Relaxed structures: amorphous Al0.9Ho0.1O1.5 on GaN

The learned potential PET-MAD made the insulator by melting and quenching. DFT then relaxed each cell, the stacks only partly.

A periodic stack with two interfaces, and hydrogen caps where the channel is cut (Al45Ga120H18Ho5N120O84), relaxed in r2SCAN:
392
Lattice="9.5674 5.5237 0 -9.5674 5.5237 0 0 0 45.4681" pbc="T T T"
Ga 1.567 2.756 0.019
Ga 6.4 5.486 0.002
Ga 0.053 11.003 0.134
Ga -6.322 5.531 0.211
Ga -3.167 5.487 0.281
N 3.267 7.296 0.539
N 4.827 4.526 0.638
N -1.562 4.553 0.57
N -3.175 7.347 0.588
N 6.411 7.332 0.65
N 0.019 7.35 0.645
N -1.56 10.066 0.598
N -0.008 1.825 0.667
N 3.186 1.874 0.653
N -4.743 4.547 0.695
N -7.914 4.57 0.731
N 1.596 4.588 0.659
Ga 3.204 7.354 2.534
Ga -3.187 1.839 2.574
Ga -0.002 1.845 2.604
Ga 3.188 1.863 2.6
Ga -4.784 4.58 2.642
Ga -1.569 4.586 2.591
Ga 1.596 4.606 2.584
Ga 4.787 4.594 2.576
Ga -3.187 7.388 2.582
Ga 0 7.367 2.571
Ga -1.596 10.113 2.565
Ga 1.596 10.115 2.639
N 0 0 3.237
N -4.784 2.762 3.237
N -1.595 2.762 3.237
N 1.595 2.762 3.237
N 4.784 2.762 3.237
N -6.378 5.524 3.237
N -3.189 5.524 3.237
N 0 5.524 3.237
N 3.189 5.524 3.237
N 6.378 5.524 3.237
N -1.595 8.286 3.237
N 1.595 8.286 3.237
Ga 0 0 5.194
Ga -4.784 2.762 5.194
Ga -1.595 2.762 5.194
Ga 1.595 2.762 5.194
Ga 4.784 2.762 5.194
Ga -6.378 5.524 5.194
Ga -3.189 5.524 5.194
Ga 0 5.524 5.194
Ga 3.189 5.524 5.194
Ga 6.378 5.524 5.194
Ga -1.595 8.286 5.194
Ga 1.595 8.286 5.194
N -3.189 1.841 5.835
N 0 1.841 5.835
N 3.189 1.841 5.835
N -7.973 4.603 5.835
N -4.784 4.603 5.835
N -1.595 4.603 5.835
N 1.595 4.603 5.835
N 4.784 4.603 5.835
N 7.973 4.603 5.835
N -3.189 7.365 5.835
N 0 7.365 5.835
N 3.189 7.365 5.835
Ga -3.189 1.841 7.791
Ga 0 1.841 7.791
Ga 3.189 1.841 7.791
Ga -7.973 4.603 7.791
Ga -4.784 4.603 7.791
Ga -1.595 4.603 7.791
Ga 1.595 4.603 7.791
Ga 4.784 4.603 7.791
Ga 7.973 4.603 7.791
Ga -3.189 7.365 7.791
Ga 0 7.365 7.791
Ga 3.189 7.365 7.791
N 0 0 8.432
N -4.784 2.762 8.432
N -1.595 2.762 8.432
N 1.595 2.762 8.432
N 4.784 2.762 8.432
N -6.378 5.524 8.432
N -3.189 5.524 8.432
N 0 5.524 8.432
N 3.189 5.524 8.432
N 6.378 5.524 8.432
N -1.595 8.286 8.432
N 1.595 8.286 8.432
Ga 0 0 10.389
Ga -4.784 2.762 10.389
Ga -1.595 2.762 10.389
Ga 1.595 2.762 10.389
Ga 4.784 2.762 10.389
Ga -6.378 5.524 10.389
Ga -3.189 5.524 10.389
Ga 0 5.524 10.389
Ga 3.189 5.524 10.389
Ga 6.378 5.524 10.389
Ga -1.595 8.286 10.389
Ga 1.595 8.286 10.389
N -3.189 1.841 11.029
N 0 1.841 11.029
N 3.189 1.841 11.029
N -7.973 4.603 11.029
N -4.784 4.603 11.029
N -1.595 4.603 11.029
N 1.595 4.603 11.029
N 4.784 4.603 11.029
N 7.973 4.603 11.029
N -3.189 7.365 11.029
N 0 7.365 11.029
N 3.189 7.365 11.029
H -3.189 1.841 12.049
H 0 1.841 12.049
H 3.189 1.841 12.049
H -7.973 4.603 12.049
H -1.595 4.603 12.049
H 4.784 4.603 12.049
H -3.189 7.365 12.049
H 0 7.365 12.049
H 3.189 7.365 12.049
H -3.189 1.841 16.009
H 0 1.841 16.009
H 3.189 1.841 16.009
H -7.973 4.603 16.009
H -1.595 4.603 16.009
H 4.784 4.603 16.009
H -3.189 7.365 16.009
H 0 7.365 16.009
H 3.189 7.365 16.009
N -3.189 1.841 17.029
N 0 1.841 17.029
N 3.189 1.841 17.029
N -7.973 4.603 17.029
N -4.784 4.603 17.029
N -1.595 4.603 17.029
N 1.595 4.603 17.029
N 4.784 4.603 17.029
N 7.973 4.603 17.029
N -3.189 7.365 17.029
N 0 7.365 17.029
N 3.189 7.365 17.029
Ga 0 0 17.669
Ga -4.784 2.762 17.669
Ga -1.595 2.762 17.669
Ga 1.595 2.762 17.669
Ga 4.784 2.762 17.669
Ga -6.378 5.524 17.669
Ga -3.189 5.524 17.669
Ga 0 5.524 17.669
Ga 3.189 5.524 17.669
Ga 6.378 5.524 17.669
Ga -1.595 8.286 17.669
Ga 1.595 8.286 17.669
N 0 0 19.626
N -4.784 2.762 19.626
N -1.595 2.762 19.626
N 1.595 2.762 19.626
N 4.784 2.762 19.626
N -6.378 5.524 19.626
N -3.189 5.524 19.626
N 0 5.524 19.626
N 3.189 5.524 19.626
N 6.378 5.524 19.626
N -1.595 8.286 19.626
N 1.595 8.286 19.626
Ga -3.189 1.841 20.266
Ga 0 1.841 20.266
Ga 3.189 1.841 20.266
Ga -7.973 4.603 20.266
Ga -4.784 4.603 20.266
Ga -1.595 4.603 20.266
Ga 1.595 4.603 20.266
Ga 4.784 4.603 20.266
Ga 7.973 4.603 20.266
Ga -3.189 7.365 20.266
Ga 0 7.365 20.266
Ga 3.189 7.365 20.266
N -3.189 1.841 22.223
N 0 1.841 22.223
N 3.189 1.841 22.223
N -7.973 4.603 22.223
N -4.784 4.603 22.223
N -1.595 4.603 22.223
N 1.595 4.603 22.223
N 4.784 4.603 22.223
N 7.973 4.603 22.223
N -3.189 7.365 22.223
N 0 7.365 22.223
N 3.189 7.365 22.223
Ga 0 0 22.863
Ga -4.784 2.762 22.863
Ga -1.595 2.762 22.863
Ga 1.595 2.762 22.863
Ga 4.784 2.762 22.863
Ga -6.378 5.524 22.863
Ga -3.189 5.524 22.863
Ga 0 5.524 22.863
Ga 3.189 5.524 22.863
Ga 6.378 5.524 22.863
Ga -1.595 8.286 22.863
Ga 1.595 8.286 22.863
N 0 0 24.82
N -4.784 2.762 24.82
N -1.595 2.762 24.82
N 1.595 2.762 24.82
N 4.784 2.762 24.82
N -6.378 5.524 24.82
N -3.189 5.524 24.82
N 0 5.524 24.82
N 3.189 5.524 24.82
N 6.378 5.524 24.82
N -1.595 8.286 24.82
N 1.595 8.286 24.82
Ga -4.786 4.6 25.411
Ga -3.196 7.375 25.429
Ga 1.584 10.12 25.43
Ga -0.003 1.853 25.454
Ga 3.186 1.862 25.483
Ga -1.584 4.609 25.507
Ga 1.594 4.608 25.502
Ga 4.786 4.616 25.479
Ga 7.953 4.614 25.483
Ga 0.005 7.361 25.463
Ga 3.182 7.36 25.513
Ga 6.375 7.365 25.456
N -4.823 4.628 27.319
N -3.215 7.416 27.343
N -3.233 1.883 27.379
N -0.048 1.881 27.384
N 4.783 4.657 27.401
N 0 7.386 27.395
N 1.54 10.144 27.358
N 3.162 1.902 27.48
N -1.599 4.65 27.523
N 1.579 4.62 27.45
N 7.901 4.652 27.477
N 3.152 7.38 27.529
Ga -6.419 5.547 27.904
Ga -3.253 5.579 27.945
Ga -0.045 0.039 27.962
Ga -4.8 2.815 28.019
Ga -1.609 8.3 27.959
Ga -1.661 2.774 28.069
Ga 1.522 2.794 28.111
Ga 4.79 2.836 28.055
Ga 1.546 8.33 28.084
Ga 3.184 5.497 28.171
Ga 0.041 5.572 28.183
Ga 6.304 5.624 28.154
O -6.516 5.168 29.716
O -3.809 5.921 29.683
O 0.149 0.158 29.82
O -4.504 3.18 29.823
O -1.581 7.911 29.775
O -1.762 2.341 29.871
O 1.113 2.762 29.933
O 5.216 3.056 29.867
O 3.383 5.041 29.918
O 0.445 5.874 29.974
O 5.943 5.97 29.991
O 1.162 8.617 29.958
Al -0.232 1.758 30.541
Al -8.049 4.767 30.523
Al -4.928 4.792 30.453
Al -3.154 7.414 30.502
Al -0.068 7.423 30.614
Al 5.004 4.645 30.815
Al -3.486 2.101 30.885
Ho 1.898 4.249 31.414
O 6.49 4.02 31.929
O -2.638 6.702 31.914
O -2.905 3.418 32.044
O -5.383 4.897 32.111
O -7.974 5.504 32.067
O -0.701 1.66 32.251
O 4.028 4.478 32.348
O 4.9 7.36 32.292
O -0.249 7.842 32.329
O 0.058 4.241 32.493
Al -1.351 3.329 32.791
Al -1.634 8.966 32.847
O 2.047 2.341 32.879
Al -6.387 6.355 32.978
Al -4.496 3.643 33.1
Al 0.446 0.658 33.25
Al 5.292 3.492 33.341
O -4.886 7.321 33.269
O 1.656 5.941 33.575
Al -3.186 6.541 33.551
Al 0.038 6.707 33.747
O -0.536 10.191 33.671
Ho 3.8 6.394 33.9
O -3.687 4.88 34.124
O -2.7 8.291 34.072
O -1.489 5.942 34.159
O 3.899 8.568 34.365
Ho 1.198 3.649 34.486
O -7.004 5.536 34.456
O -1.34 3.372 34.608
O 5.135 4.659 34.701
O 0.332 1.408 34.888
O -0.235 7.825 35.192
Al -0.17 9.578 35.324
Al -2.324 4.809 35.354
Al -6.392 4.101 35.629
O 2.707 2.594 35.719
Al -1.035 2.094 35.789
Al 6.236 5.305 36.007
Al -7.36 6.483 35.961
O 6.928 6.971 36.046
O -3.196 6.529 36.221
O 1.373 9.672 36.217
O 8.044 4.66 36.298
O 1.824 5.007 36.256
Al -1.524 7.109 36.291
O 4.563 6.275 36.406
O -3.364 3.969 36.597
O -0.979 5.464 36.567
Ho 3.776 4.113 36.717
O -5.897 5.586 36.685
Al 5.459 7.886 36.798
O 3.757 8.576 36.983
O -0.169 3.092 37.063
Al -4.204 5.46 37.214
O 0.974 0.783 37.328
O 5.873 4.139 37.345
Al 0.421 4.836 37.282
O -1.306 7.93 37.884
Al -2 9.617 37.974
Al 1.202 10.143 37.979
Al 0.292 2.001 38.361
Ho 3.332 7.18 38.464
O 5.563 7.51 38.578
O 1.471 8.377 38.719
O 0.908 5.291 38.894
O 3.611 4.753 38.979
O -3.85 5.331 38.997
O -0.411 9.976 38.974
O -1.191 1.567 39.209
O 1.584 2.547 39.425
O 6.839 4.949 39.439
O -7.496 5.293 39.367
O -4.266 7.98 39.402
Al -0.238 8.015 39.374
Al 5.248 4.151 39.547
Al 2.025 4.251 39.732
Al -2.804 1.99 39.789
Al -3.341 6.735 40.077
O 3.734 8.711 40.207
Al 8.439 5.542 40.317
Al -4.465 4.314 40.364
Al 2.068 9.287 40.394
O -1.657 7.314 40.513
Al -7.628 6.597 40.605
O -3.083 3.366 40.935
O 0.596 8.35 41.011
O 0.213 1.072 41.278
O 5.051 4.328 41.392
O -4.265 5.805 41.434
O 6.835 6.578 41.356
O 2.174 4.427 41.453
O 3.117 2.002 41.604
O -7.246 5.025 41.66
O -1.49 9.902 41.685
Al -0.933 8.225 41.97
Al 6.493 4.998 42.149
Al 3.717 3.621 42.332
Al -3.01 2.429 42.536
Al -5.422 6.482 42.59
Al 0.055 1.633 42.938
Al 1.433 4.584 43.026
Al -7.689 4.664 43.265
O -1.476 2.376 43.497
O -4.923 7.982 43.512
O -1.595 7.96 43.536
O 1.182 2.86 43.605
O -4.212 3.033 43.606
O 0.18 5.551 43.606
O 3.094 4.742 43.698
O 6.221 5.615 43.701
O 1.634 8.568 43.706
O -6.21 5.511 43.849
O -9.078 5.677 43.803
Ga -4.704 2.726 45.322
Ga -1.533 8.231 45.302
Ga -1.595 2.687 45.407
Ga 3.242 5.413 45.436
Ga 0.029 5.549 45.404
Ga -4.78 8.249 45.362
Ga 1.631 8.233 45.462

A periodic stack with two interfaces, and hydrogen caps where the channel is cut (Al45Ga120H18Ho5N120O84), relaxed in r2SCAN:
392
Lattice="9.5674 5.5237 0 -9.5674 5.5237 0 0 0 46.0777" pbc="T T T"
Ga -6.394 5.504 0.003
Ga -4.767 8.273 0.011
Ga -0.011 5.52 0.116
Ga 0.003 11.033 0.067
Ga 4.775 8.279 0.285
N -3.166 1.839 0.561
N 0.014 1.849 0.633
N 1.597 4.58 0.632
N 4.804 4.602 0.607
N 7.951 4.596 0.61
N -3.19 7.343 0.626
N 3.176 7.32 0.558
N -6.364 7.352 0.612
N -4.791 4.598 0.659
N -1.629 4.58 0.688
N -0.007 7.388 0.66
N 1.611 10.095 0.68
Ga -3.163 1.829 2.593
Ga 0.008 1.849 2.579
Ga 3.188 1.845 2.575
Ga -4.784 4.623 2.627
Ga -1.602 4.598 2.606
Ga 1.599 4.594 2.574
Ga 4.786 4.605 2.561
Ga 3.164 7.345 2.587
Ga -3.186 7.366 2.579
Ga -0.007 7.376 2.594
Ga -1.6 10.121 2.565
Ga 1.597 10.121 2.603
N 0 0 3.237
N -4.784 2.762 3.237
N -1.595 2.762 3.237
N 1.595 2.762 3.237
N 4.784 2.762 3.237
N -6.378 5.524 3.237
N -3.189 5.524 3.237
N 0 5.524 3.237
N 3.189 5.524 3.237
N 6.378 5.524 3.237
N -1.595 8.286 3.237
N 1.595 8.286 3.237
Ga 0 0 5.194
Ga -4.784 2.762 5.194
Ga -1.595 2.762 5.194
Ga 1.595 2.762 5.194
Ga 4.784 2.762 5.194
Ga -6.378 5.524 5.194
Ga -3.189 5.524 5.194
Ga 0 5.524 5.194
Ga 3.189 5.524 5.194
Ga 6.378 5.524 5.194
Ga -1.595 8.286 5.194
Ga 1.595 8.286 5.194
N -3.189 1.841 5.834
N 0 1.841 5.834
N 3.189 1.841 5.834
N -7.973 4.603 5.834
N -4.784 4.603 5.834
N -1.595 4.603 5.834
N 1.595 4.603 5.834
N 4.784 4.603 5.834
N 7.973 4.603 5.834
N -3.189 7.365 5.834
N 0 7.365 5.834
N 3.189 7.365 5.834
Ga -3.189 1.841 7.791
Ga 0 1.841 7.791
Ga 3.189 1.841 7.791
Ga -7.973 4.603 7.791
Ga -4.784 4.603 7.791
Ga -1.595 4.603 7.791
Ga 1.595 4.603 7.791
Ga 4.784 4.603 7.791
Ga 7.973 4.603 7.791
Ga -3.189 7.365 7.791
Ga 0 7.365 7.791
Ga 3.189 7.365 7.791
N 0 0 8.432
N -4.784 2.762 8.432
N -1.595 2.762 8.432
N 1.595 2.762 8.432
N 4.784 2.762 8.432
N -6.378 5.524 8.432
N -3.189 5.524 8.432
N 0 5.524 8.432
N 3.189 5.524 8.432
N 6.378 5.524 8.432
N -1.595 8.286 8.432
N 1.595 8.286 8.432
Ga 0 0 10.389
Ga -4.784 2.762 10.389
Ga -1.595 2.762 10.389
Ga 1.595 2.762 10.389
Ga 4.784 2.762 10.389
Ga -6.378 5.524 10.389
Ga -3.189 5.524 10.389
Ga 0 5.524 10.389
Ga 3.189 5.524 10.389
Ga 6.378 5.524 10.389
Ga -1.595 8.286 10.389
Ga 1.595 8.286 10.389
N -3.189 1.841 11.029
N 0 1.841 11.029
N 3.189 1.841 11.029
N -7.973 4.603 11.029
N -4.784 4.603 11.029
N -1.595 4.603 11.029
N 1.595 4.603 11.029
N 4.784 4.603 11.029
N 7.973 4.603 11.029
N -3.189 7.365 11.029
N 0 7.365 11.029
N 3.189 7.365 11.029
H -3.189 1.841 12.049
H 0 1.841 12.049
H 3.189 1.841 12.049
H -7.973 4.603 12.049
H -1.595 4.603 12.049
H 4.784 4.603 12.049
H -3.189 7.365 12.049
H 0 7.365 12.049
H 3.189 7.365 12.049
H -3.189 1.841 16.009
H 0 1.841 16.009
H 3.189 1.841 16.009
H -7.973 4.603 16.009
H -1.595 4.603 16.009
H 4.784 4.603 16.009
H -3.189 7.365 16.009
H 0 7.365 16.009
H 3.189 7.365 16.009
N -3.189 1.841 17.029
N 0 1.841 17.029
N 3.189 1.841 17.029
N -7.973 4.603 17.029
N -4.784 4.603 17.029
N -1.595 4.603 17.029
N 1.595 4.603 17.029
N 4.784 4.603 17.029
N 7.973 4.603 17.029
N -3.189 7.365 17.029
N 0 7.365 17.029
N 3.189 7.365 17.029
Ga 0 0 17.669
Ga -4.784 2.762 17.669
Ga -1.595 2.762 17.669
Ga 1.595 2.762 17.669
Ga 4.784 2.762 17.669
Ga -6.378 5.524 17.669
Ga -3.189 5.524 17.669
Ga 0 5.524 17.669
Ga 3.189 5.524 17.669
Ga 6.378 5.524 17.669
Ga -1.595 8.286 17.669
Ga 1.595 8.286 17.669
N 0 0 19.626
N -4.784 2.762 19.626
N -1.595 2.762 19.626
N 1.595 2.762 19.626
N 4.784 2.762 19.626
N -6.378 5.524 19.626
N -3.189 5.524 19.626
N 0 5.524 19.626
N 3.189 5.524 19.626
N 6.378 5.524 19.626
N -1.595 8.286 19.626
N 1.595 8.286 19.626
Ga -3.189 1.841 20.266
Ga 0 1.841 20.266
Ga 3.189 1.841 20.266
Ga -7.973 4.603 20.266
Ga -4.784 4.603 20.266
Ga -1.595 4.603 20.266
Ga 1.595 4.603 20.266
Ga 4.784 4.603 20.266
Ga 7.973 4.603 20.266
Ga -3.189 7.365 20.266
Ga 0 7.365 20.266
Ga 3.189 7.365 20.266
N -3.189 1.841 22.223
N 0 1.841 22.223
N 3.189 1.841 22.223
N -7.973 4.603 22.223
N -4.784 4.603 22.223
N -1.595 4.603 22.223
N 1.595 4.603 22.223
N 4.784 4.603 22.223
N 7.973 4.603 22.223
N -3.189 7.365 22.223
N 0 7.365 22.223
N 3.189 7.365 22.223
Ga 0 0 22.863
Ga -4.784 2.762 22.863
Ga -1.595 2.762 22.863
Ga 1.595 2.762 22.863
Ga 4.784 2.762 22.863
Ga -6.378 5.524 22.863
Ga -3.189 5.524 22.863
Ga 0 5.524 22.863
Ga 3.189 5.524 22.863
Ga 6.378 5.524 22.863
Ga -1.595 8.286 22.863
Ga 1.595 8.286 22.863
N 0 0 24.82
N -4.784 2.762 24.82
N -1.595 2.762 24.82
N 1.595 2.762 24.82
N 4.784 2.762 24.82
N -6.378 5.524 24.82
N -3.189 5.524 24.82
N 0 5.524 24.82
N 3.189 5.524 24.82
N 6.378 5.524 24.82
N -1.595 8.286 24.82
N 1.595 8.286 24.82
Ga -7.965 4.609 25.436
Ga -0.005 1.845 25.459
Ga 3.201 1.856 25.492
Ga -4.785 4.608 25.481
Ga -1.598 4.597 25.478
Ga 1.598 4.611 25.513
Ga 4.793 4.606 25.493
Ga 7.971 4.602 25.46
Ga -3.203 7.369 25.468
Ga -0.005 7.353 25.47
Ga 3.197 7.371 25.462
Ga 6.369 7.365 25.504
N -0.017 1.85 27.386
N -7.944 4.622 27.358
N -4.795 4.646 27.435
N -1.615 4.577 27.418
N 4.819 4.647 27.441
N -0.011 7.326 27.43
N -3.226 7.388 27.406
N 3.198 7.412 27.408
N -1.58 10.112 27.396
N 3.225 1.91 27.457
N 1.627 4.636 27.527
N 6.323 7.373 27.489
Ga -9.55 5.523 27.979
Ga -1.615 8.263 28
Ga 1.579 8.307 27.963
Ga -1.632 2.732 28.095
Ga -4.813 2.832 28.123
Ga 1.593 2.751 28.07
Ga -0.033 5.482 28.145
Ga 6.429 5.528 28.143
Ga -6.404 5.584 28.058
Ga -3.179 5.555 28.053
Ga 3.261 5.6 28.085
Ga 4.821 2.835 28.18
O -1.716 8.017 29.844
O 1.607 8.25 29.817
O 0.275 10.829 29.782
O -1.576 2.429 29.927
O 1.338 2.486 29.878
O -0.413 5.161 29.948
O 6.861 5.347 29.939
O -3.303 5.63 29.899
O -6.368 5.778 29.915
O 3.743 6.058 29.883
O -5.159 3.244 30.004
O 5.079 3.35 29.988
Al -4.857 4.99 30.52
Al 3.119 7.62 30.631
Al -0.132 3.177 30.669
Al -1.472 6.422 30.827
Al 0.382 9.242 30.782
Al -8.052 6.361 30.889
Al -2.837 9.155 30.913
Al 4.325 4.694 30.998
Al 7.975 6.243 31.074
O -1.178 9.846 31.647
O -0.114 1.515 31.719
O -8.003 4.691 31.79
O -0.115 7.518 31.764
O 2.938 4.498 31.886
O 0.392 3.848 32.202
O 5.68 4.593 32.152
O -4.731 5.435 32.216
O 2.453 1.668 32.325
O -1.908 5.411 32.28
O 2.713 7.466 32.285
O -2.629 7.765 32.323
Al 2.045 3.376 32.714
O 7.213 6.624 32.741
Al 1.18 7.19 32.979
Al -1.181 8.678 33.047
Al -3.328 6.254 33.091
Al -0.653 4.725 33.246
Al -5.992 6.191 33.202
Al 1.301 10.181 33.502
Al 6.38 5.295 33.65
Al -0.966 1.675 33.731
O 0.523 8.638 33.869
O 0.212 0.339 34.033
O 0.524 5.84 33.956
O -4.814 7.106 34.113
O -6.779 5.065 34.336
O -1.877 9.712 34.32
O -1.229 3.505 34.365
O 1.994 3.66 34.453
O -3.026 5.517 34.749
O 5.512 5.682 35.109
O -1.514 1.23 35.372
Al 8.859 5.149 35.49
Al 1.216 5.204 35.513
Al -4.401 6.354 35.639
Al -2.337 4.121 35.697
Al 2.441 2.88 35.926
O 2.719 6.12 35.916
Al -6.862 5.012 36.202
Al 4.252 5.351 36.216
O -5.076 4.951 36.412
O 3.898 3.682 36.541
O -8.621 5.163 36.471
O 0.432 6.556 36.501
O -6.541 6.893 36.584
O -3.388 3.086 36.712
O 1.09 3.72 36.739
O -1.673 5.116 37.018
O 2.915 8.817 37.045
Ho 6.816 6.548 37.073
O -3.872 7.21 37.092
Al 1.986 7.321 37.08
O 8.193 4.847 37.189
Al -4.839 3.668 37.678
O 4.808 6.002 37.725
Al 4.208 2.495 37.833
Al -2.874 6.023 37.931
Al -0.248 5.978 38.037
Al 0.078 10.942 38.027
Al 0.874 3.086 38.429
O -0.261 1.661 38.567
O 1.412 6.845 38.699
O -4.012 5.006 38.821
O 2.597 2.838 38.924
O -1.622 6.803 38.908
O 0.132 4.558 39.065
O 5.075 3.087 39.318
O 4.465 8.151 39.273
O 0.741 10.081 39.316
Al 5.016 6.417 39.437
O 6.796 6.501 39.381
O 3.569 5.402 40.064
Al -1.467 1.969 40.17
Al 3.613 3.593 40.21
Al 2.095 6.411 40.232
O -2.101 3.679 40.302
Ho -2.477 8.273 40.301
Al -3.407 4.85 40.49
Al -0.365 4.447 40.802
Al 0.978 9.376 40.824
O 0.143 2.75 40.997
Al 4.14 8.343 41.024
O 2.351 8.061 41.08
O -3.457 6.542 41.186
O 1.041 5.588 41.331
O -0.455 8.437 41.324
O 5.087 6.938 41.54
O -4.767 4.333 41.581
O -1.659 1.081 41.796
O 3.464 2.936 41.848
O 6.297 4.187 41.896
O -8.159 5.089 42.038
O -1.292 5.262 42.11
Al 6.359 5.964 42.256
Ho 0.176 1.626 42.808
Ho -4.858 6.177 42.78
Ho 0.176 6.98 42.778
Al 3.197 3.572 43.45
Al -3.166 9.201 43.564
Al -1.653 4.681 43.683
Al 1.614 10.105 43.68
O 4.851 2.81 44.147
O 6.364 5.41 44.101
O 1.825 2.669 44.153
O -1.344 2.99 44.175
O 3.185 5.156 44.155
O -6.397 5.271 44.243
O -3.255 5.317 44.217
O -1.824 8.28 44.173
O 1.431 8.413 44.183
O -9.283 5.53 44.362
O -0.357 5.635 44.437
Ga 3.183 5.452 45.935
Ga 1.601 2.748 45.993
Ga -1.538 2.781 46.01
Ga 6.381 5.524 45.977
Ga -1.59 8.26 45.994
Ga 1.561 8.275 46.033
Ga -3.193 5.509 46.07
